Relaxed surfaces of AgInO2 (R-3m)

Miller indices refer to the conventional cell with roughly a = 3.3 Å, c = 18.9 Å. A slab's termination, or an adsorbate's site, needn't be the most stable one. Unless it was free, the lattice is the bulk crystal's, which may come from another functional.

A (01-12) slab with N added as an adsorbate (6 Ag, 6 In, 1 N and 12 O atoms, net moment 1.1 μB), relaxed in RPBE with the first 14 atoms held:
25
Lattice="-6.7556 0 0 -3.3778 -6.7187 0 0 0 21.2346" pbc="T T F"
O -6.756 -3.714 5.979
O -3.378 -3.714 5.979
In -8.445 -4.847 6.646
In -5.067 -4.847 6.646
Ag -6.756 -1.667 6.578
Ag -3.378 -1.667 6.578
O -6.756 -6.295 7.101
O -3.378 -6.295 7.101
O -8.445 -4.587 8.831
O -5.067 -4.587 8.831
In -6.756 -5.907 9.367
In -3.378 -5.907 9.367
Ag -5.067 -2.547 9.367
Ag -1.689 -2.547 9.367
O -5.082 -0.513 9.939
O -1.673 -0.478 10.046
O -6.843 -5.483 11.553
O -3.007 -5.147 11.597
Ag -6.756 -3.368 12.079
In -5.06 -0.221 12.127
In -1.826 -0.158 12.298
N -3.986 -5.024 12.55
O -6.799 -1.289 12.676
Ag -3.843 -3.056 13.139
O -3.485 -0.999 13.302

A (01-12) slab with N added as an adsorbate (6 Ag, 6 In, 1 N and 12 O atoms, net moment 1 μB), relaxed in RPBE with the first 14 atoms held:
25
Lattice="-6.7556 0 0 -3.3778 -6.7187 0 0 0 21.2346" pbc="T T F"
O -6.756 -3.714 5.979
O -3.378 -3.714 5.979
In -8.445 -4.847 6.646
In -5.067 -4.847 6.646
Ag -6.756 -1.667 6.578
Ag -3.378 -1.667 6.578
O -6.756 -6.295 7.101
O -3.378 -6.295 7.101
O -8.445 -4.587 8.831
O -5.067 -4.587 8.831
In -6.756 -5.907 9.367
In -3.378 -5.907 9.367
Ag -5.067 -2.547 9.367
Ag -1.689 -2.547 9.367
O -5.105 -0.489 10.022
O -1.65 -0.49 10.018
O -3.371 -4.795 11.361
O -6.754 -5.574 11.591
Ag -6.753 -3.52 12.086
In -5.039 -0.256 12.293
In -1.722 -0.261 12.286
Ag -3.396 -2.976 12.354
N -3.378 -5.599 12.478
O -6.762 -1.539 12.683
O -3.382 -1.128 13.288

A (01-12) slab with N added as an adsorbate (6 Ag, 6 In, 1 N and 12 O atoms, net moment 1.2 μB), relaxed in RPBE with the first 14 atoms held:
25
Lattice="-6.7556 0 0 -3.3778 -6.7187 0 0 0 21.2346" pbc="T T F"
O -6.756 -3.714 5.979
O -3.378 -3.714 5.979
In -8.445 -4.847 6.646
In -5.067 -4.847 6.646
Ag -6.756 -1.667 6.578
Ag -3.378 -1.667 6.578
O -6.756 -6.295 7.101
O -3.378 -6.295 7.101
O -8.445 -4.587 8.831
O -5.067 -4.587 8.831
In -6.756 -5.907 9.367
In -3.378 -5.907 9.367
Ag -5.067 -2.547 9.367
Ag -1.689 -2.547 9.367
O -5.066 -0.51 9.971
O -1.689 -0.51 9.969
O -3.379 -5.499 11.584
O -6.752 -5.48 11.665
Ag -3.381 -3.431 12.14
In -5.018 -0.151 12.146
In -1.735 -0.157 12.144
O -3.378 -1.406 12.728
Ag -6.747 -3.743 12.843
N -6.755 -0.959 13.336
O -6.753 -2.01 14.075

A (01-12) slab (6 Ag, 6 In and 12 O atoms), relaxed in RPBE with the first 14 atoms held:
24
Lattice="-6.7556 0 0 -3.3778 -6.7187 0 0 0 21.2346" pbc="T T F"
O -6.756 -3.714 5.979
O -3.378 -3.714 5.979
In -8.445 -4.847 6.646
In -5.067 -4.847 6.646
Ag -6.756 -1.667 6.578
Ag -3.378 -1.667 6.578
O -6.756 -6.295 7.101
O -3.378 -6.295 7.101
O -8.445 -4.587 8.831
O -5.067 -4.587 8.831
In -6.756 -5.907 9.367
In -3.378 -5.907 9.367
Ag -5.067 -2.547 9.367
Ag -1.689 -2.547 9.367
O -5.068 -0.507 9.903
O -1.689 -0.508 9.902
O -6.757 -5.522 11.634
O -3.381 -5.52 11.633
In -5.07 -0.25 12.088
In -1.693 -0.251 12.087
Ag -6.751 -3.429 12.155
Ag -3.385 -3.43 12.151
O -6.76 -1.381 12.757
O -3.383 -1.385 12.751

A (01-18) slab (7 Ag, 7 In and 14 O atoms), relaxed in r2SCAN:
28
Lattice="3.2841 0 0 0 9.8706 0 0 0 25.7592" pbc="T T F"
O 0 1.551 7.226
In 1.642 2.858 7.574
O 0 4.269 7.636
Ag 1.642 7.072 7.938
O 1.642 8.98 8.96
In 0 0.552 9.128
Ag 0 5.366 9.355
O 1.642 1.941 9.553
O 0 6.814 10.842
In 1.642 8.287 11.045
Ag 1.642 3.237 11.153
O 0 9.672 11.245
O 1.642 4.644 12.683
Ag 0 1.129 12.88
In 0 6.064 12.88
O 1.642 7.485 13.076
O 0 2.457 14.515
Ag 1.642 8.892 14.606
In 1.642 3.842 14.714
O 0 5.315 14.918
O 1.642 0.317 16.206
Ag 0 6.763 16.404
In 0 1.707 16.631
O 1.642 3.149 16.799
Ag 1.642 5.057 17.821
O 0 7.86 18.123
In 1.642 9.271 18.186
O 0 0.707 18.533

A (0 2 -2 13) slab (22 Ag, 22 In and 44 O atoms), relaxed in r2SCAN:
88
Lattice="6.5682 0 0 1.6421 17.6499 0 0 0 25.5975" pbc="T T F"
O 3.284 11.491 7.626
O 6.568 11.49 7.623
O 3.283 14.225 7.833
O 6.569 14.224 7.832
In 4.926 12.85 7.864
In 1.642 12.853 7.874
Ag 1.643 17.22 7.933
O 6.569 1.645 8.666
O 3.284 1.715 8.689
O 6.569 4.394 8.764
O 3.285 4.482 8.771
Ag 1.772 7.215 8.78
Ag 4.794 7.204 8.776
In 1.657 3.061 8.891
In 4.913 3.061 8.891
Ag 3.335 15.602 9.325
Ag 6.517 15.602 9.325
O 1.646 9.202 9.581
O 4.922 9.198 9.571
In 3.285 10.684 9.587
In 6.567 10.675 9.578
O 1.639 12.083 9.927
O 4.929 12.091 9.926
Ag 6.572 5.704 10.364
Ag 3.279 5.654 10.47
In 3.284 0.967 10.732
O 3.284 17.191 10.684
O 6.569 17.191 10.683
In 6.569 0.986 10.812
O 1.633 2.418 10.953
O 4.936 2.417 10.952
Ag 1.64 13.607 11.322
Ag 4.928 13.609 11.335
O 6.575 7.267 11.723
In 4.927 8.742 11.71
In 1.64 8.755 11.729
O 3.277 7.275 11.758
O 3.287 10.134 11.758
O 6.565 10.134 11.751
Ag 1.64 3.869 12.456
Ag 4.929 3.87 12.451
O 1.642 15.18 12.704
O 4.926 15.165 12.738
In 3.292 16.601 12.799
In 6.56 16.601 12.799
O 3.284 0.387 12.86
O 6.568 0.372 12.893
Ag 3.281 11.682 13.146
Ag 6.571 11.683 13.141
O 1.645 5.418 13.846
O 4.923 5.418 13.839
O 4.933 8.277 13.839
In 3.283 6.81 13.888
In 6.57 6.797 13.868
O 1.636 8.285 13.874
Ag 3.282 1.943 14.263
Ag 6.57 1.945 14.275
O 3.274 13.135 14.645
O 6.577 13.134 14.644
In 1.642 14.566 14.785
In 4.926 14.585 14.866
O 3.284 16.011 14.914
O 6.568 16.011 14.914
Ag 4.931 9.898 15.127
Ag 1.638 9.848 15.233
O 3.282 3.461 15.672
O 6.571 3.469 15.671
In 1.643 4.877 16.019
In 4.926 4.868 16.01
O 3.288 6.354 16.026
O 6.565 6.35 16.017
Ag 3.335 17.6 16.273
Ag 6.517 17.6 16.272
In 3.298 12.491 16.707
In 6.554 12.491 16.706
Ag 3.416 8.348 16.821
Ag 6.438 8.337 16.817
O 4.925 11.07 16.826
O 1.642 11.158 16.833
O 4.926 13.837 16.909
O 1.641 13.907 16.931
In 3.284 2.702 17.734
In 6.569 2.699 17.723
Ag 1.641 15.982 17.665
O 1.641 1.327 17.766
O 4.928 1.327 17.765
O 1.643 4.062 17.975
O 4.926 4.061 17.971

A (1 1 -2 18) slab (12 Ag, 12 In and 24 O atoms), relaxed in r2SCAN:
48
Lattice="5.6883 0 0 1.8961 11.7036 0 0 0 24.186" pbc="T T F"
O 5.537 1.573 7.291
O 0.908 5.469 7.382
In 6.161 3.509 7.716
Ag 1.908 8.17 7.75
O 4.657 11.64 8.062
O 4.174 3.82 8.336
In 3.673 1.783 8.356
Ag 5.238 6.85 8.426
In 0.847 0.373 8.841
O 1.839 10.057 8.8
O 1.726 2.446 9.111
Ag 2.246 5.796 9.107
O 4.706 8.539 9.666
In 5.601 10.595 9.692
O 4.721 0.854 9.996
Ag 4.505 4.641 10.192
In 2.809 9.234 10.607
O 1.933 7.229 10.745
O 3.729 11.18 10.681
Ag 1.838 3.422 10.963
O 6.578 9.794 11.494
In 5.691 7.826 11.552
Ag 4.779 2.001 11.769
O 4.743 5.89 11.794
Ag 1.857 0.672 12.417
O 3.789 8.486 12.392
In 2.841 6.55 12.634
O 1.955 4.582 12.692
Ag 6.694 10.955 13.223
O 6.599 7.147 13.441
O 4.803 3.196 13.505
In 5.723 5.143 13.579
Ag 4.027 9.736 13.994
O 1.915 1.818 14.19
In 2.931 3.781 14.494
O 3.826 5.837 14.52
O 4.91 0.226 15.075
Ag 6.287 8.58 15.079
In 5.789 2.3 15.345
O 1.005 4.319 15.386
In 2.963 0.889 15.83
Ag 3.295 7.526 15.76
O 4.359 10.556 15.85
O 3.875 2.736 16.124
Ag 6.624 6.206 16.436
In 2.372 10.867 16.47
O 1.936 8.907 16.803
O 1.099 1.099 16.895

A (1 1 -2 12) slab (10 Ag, 10 In and 20 O atoms), relaxed in r2SCAN:
40
Lattice="5.6883 0 0 1.8961 9.1131 0 0 0 25.372" pbc="T T F"
O 2.86 2.89 7.276
In 2.433 1.038 7.91
O 3.715 8.13 7.882
Ag 1.481 4.606 7.976
O 0.452 1.428 8.463
Ag 3.983 3.818 8.818
In 1.847 8.56 8.83
O 6.644 6.595 8.962
O 3.718 0.204 9.453
In 4.704 7.35 9.681
Ag 0.68 2.756 10.005
O 3.816 5.465 10.188
O 2.847 8.101 10.669
Ag 3.793 1.603 11.036
In 1.885 6.186 10.958
O 0.943 4.279 11.372
O 5.682 6.988 11.673
In 4.731 5.077 12.114
Ag 0.962 0.427 12.199
O 3.811 3.113 12.484
O 2.825 5.764 12.888
Ag 5.674 8.45 13.173
In 1.905 3.8 13.258
O 0.955 1.889 13.699
O 5.693 4.598 14
Ag 2.843 7.273 14.336
In 4.751 2.691 14.414
O 3.789 0.776 14.703
O 2.82 3.411 15.184
Ag 5.957 6.121 15.367
In 1.932 1.526 15.691
O 2.918 8.673 15.919
O 5.68 2.282 16.41
In 4.79 0.317 16.542
Ag 2.653 5.059 16.554
O 6.184 7.449 16.909
Ag 5.155 4.271 17.396
O 2.921 0.746 17.49
In 4.203 7.838 17.462
O 3.776 5.987 18.096

A (1 1 -2 15) slab (22 Ag, 22 In and 44 O atoms), relaxed in r2SCAN:
88
Lattice="10.4026 0 0 1.0368 11.3292 0 0 0 25.4147" pbc="T T F"
O 7.544 7.081 7.647
O 6.966 1.221 7.69
O 3.189 2.69 7.849
O 3.725 8.379 7.873
Ag 10.728 10.76 8
In 5.108 1.903 8.102
In 5.653 7.575 8.13
Ag 8.71 2.237 8.544
Ag 9.234 8.251 8.532
O 5.642 3.856 8.637
O 1.906 5.598 8.811
O 6.166 9.507 8.8
O 2.353 11.229 8.782
In 3.693 4.531 8.881
In 4.201 10.18 8.909
Ag 8.116 5.824 9.278
Ag 8.373 11.144 9.329
In 2.053 1.815 9.498
In 2.607 7.452 9.537
O 3.993 0.724 9.551
O 4.589 6.405 9.587
O 10.518 2.835 9.653
O 11.074 8.573 9.706
Ag 6.741 3.522 10.33
Ag 7.171 8.995 10.513
O 2.856 3.542 10.611
In 1.007 4.71 10.563
O 3.385 9.213 10.646
In 1.571 10.364 10.723
O 9.034 0.075 10.815
O 9.565 5.779 10.849
Ag 5.159 0.54 11.282
Ag 5.738 6.211 11.335
O 1.361 0.897 11.447
O 1.888 6.554 11.473
In 9.866 1.976 11.566
In 10.435 7.612 11.66
O 8.005 3.08 11.883
O 8.569 8.691 11.975
Ag 4.132 3.388 12.293
Ag 4.655 9.015 12.327
O 10.72 3.777 12.437
O 11.249 9.437 12.536
In 8.865 4.901 12.707
In 9.383 10.565 12.707
O 6.481 0.364 12.879
O 7.01 6.025 12.978
Ag 2.672 0.787 13.088
Ag 3.194 6.414 13.122
O 9.16 1.111 13.44
O 9.724 6.721 13.532
In 7.295 2.19 13.755
In 7.863 7.826 13.849
O 5.439 3.247 13.941
O 5.966 8.905 13.968
Ag 1.589 3.591 14.08
Ag 2.168 9.262 14.132
O 8.165 4.023 14.566
O 8.695 9.727 14.599
In 6.793 10.767 14.692
O 3.942 0.588 14.768
O 4.471 6.259 14.803
Ag 0.156 0.806 14.901
In 6.32 5.091 14.852
Ag 0.586 6.28 15.085
O 6.655 1.228 15.709
O 2.738 3.396 15.828
O 7.211 6.967 15.762
In 4.72 2.35 15.878
In 5.274 7.987 15.917
O 3.334 9.078 15.863
Ag 9.614 3.978 16.136
Ag 10.393 9.986 16.085
In 3.634 5.27 16.534
In 4.163 10.951 16.506
O 1.161 0.295 16.615
O 5.421 4.203 16.603
O 6.011 9.901 16.633
O 1.684 5.946 16.778
Ag 8.495 1.551 16.883
Ag 9.02 7.564 16.871
In 1.674 2.226 17.285
In 2.218 7.898 17.312
Ag 8.039 10.371 17.415
O 3.602 1.422 17.542
O 4.138 7.112 17.566
O 10.764 8.581 17.725
O 10.186 2.72 17.768

A (1 2 -3 14) slab (13 Ag, 13 In and 26 O atoms), relaxed in r2SCAN:
52
Lattice="8.0667 0 0 0 8.6889 0 0 0 25.4103" pbc="T T F"
O 5.123 0.162 7.229
In 3.839 1.505 7.883
O 4.625 3.447 8.018
O 1.994 2.503 8.081
Ag 6.991 5.882 8.263
Ag 6.656 0.027 8.54
In 2.854 4.39 8.622
O 1.032 5.603 8.914
O 3.748 6.248 8.942
Ag 6.141 3.331 9.361
In 2.119 7.407 9.449
O 3.12 0.567 9.741
O 0.353 8.648 9.705
In 1.395 1.869 10.063
Ag 5.281 6.262 10.338
O 7.753 3.103 10.619
O 2.465 3.715 10.652
In 0.729 4.957 11.021
Ag 4.737 0.567 11.07
O 7.047 6.201 11.481
O 1.757 6.817 11.476
In 0.035 8.079 11.831
Ag 4.086 3.713 11.969
O 1.113 1.243 12.176
O 6.404 0.628 12.315
In 7.465 2.483 12.705
Ag 3.432 6.827 12.705
O 0.46 4.337 13.095
O 5.75 3.722 13.235
Ag 2.778 1.252 13.441
In 6.829 5.575 13.579
O 5.106 6.837 13.935
O 7.884 7.453 13.93
Ag 2.127 4.398 14.341
In 6.135 0.008 14.389
O 4.399 1.25 14.759
O 7.178 1.862 14.791
Ag 1.582 7.392 15.073
In 5.469 3.096 15.347
O 3.744 4.399 15.669
O 6.51 5.007 15.705
Ag 0.723 1.634 16.049
In 4.745 6.247 15.961
O 3.116 7.406 16.469
O 5.832 8.051 16.497
In 4.009 0.575 16.788
Ag 0.208 4.938 16.87
Ag 7.94 7.772 17.147
O 4.87 2.462 17.33
O 2.239 1.518 17.392
In 3.025 3.46 17.527
O 1.74 4.803 18.181

A (1 1 -2 15) slab (11 Ag, 11 In and 22 O atoms), relaxed in r2SCAN with the first 16 atoms held:
44
Lattice="5.6883 0 0 -0.948 10.3593 0 0 0 25.0637" pbc="T T F"
Ag 0 8.954 10.854
O 0 5.08 11.205
In 4.74 3.124 11.355
O 3.792 1.167 11.505
Ag 2.844 7.652 11.856
O 2.844 3.779 12.207
In 1.896 1.822 12.356
O 0 10.225 12.506
Ag 0 6.351 12.857
O 0 2.477 13.208
In 4.74 0.521 13.358
O 2.844 8.923 13.507
Ag 2.844 5.05 13.858
O 2.844 1.176 14.209
In 0.948 9.579 14.359
O 0 7.622 14.509
O 5.661 0.255 7.337
O 3.697 6.691 7.501
In 4.307 8.682 7.73
Ag 4.319 1.883 8.194
O 2.318 9.016 8.317
O 0.915 5.129 8.497
In 1.823 7.005 8.493
Ag 1.129 1.024 8.932
In 4.689 5.674 9.186
O -0.116 7.727 9.192
O 3.802 3.663 9.435
Ag 2.568 10.172 9.975
In 1.879 4.375 10.262
O 2.876 6.313 10.264
O 0.977 2.436 10.537
Ag 0.238 3.844 14.726
O -0.935 10.297 15.361
In 3.836 8.293 15.497
O 2.926 6.287 15.565
Ag 2.658 2.716 15.714
In 1.003 6.959 16.265
O 1.903 8.9 16.282
O 0.503 4.948 16.449
Ag 5.125 1.742 16.549
In 4.207 5.305 16.998
Ag 1.973 0.443 17.092
O 4.82 7.314 17.244
O 3.788 3.362 17.411
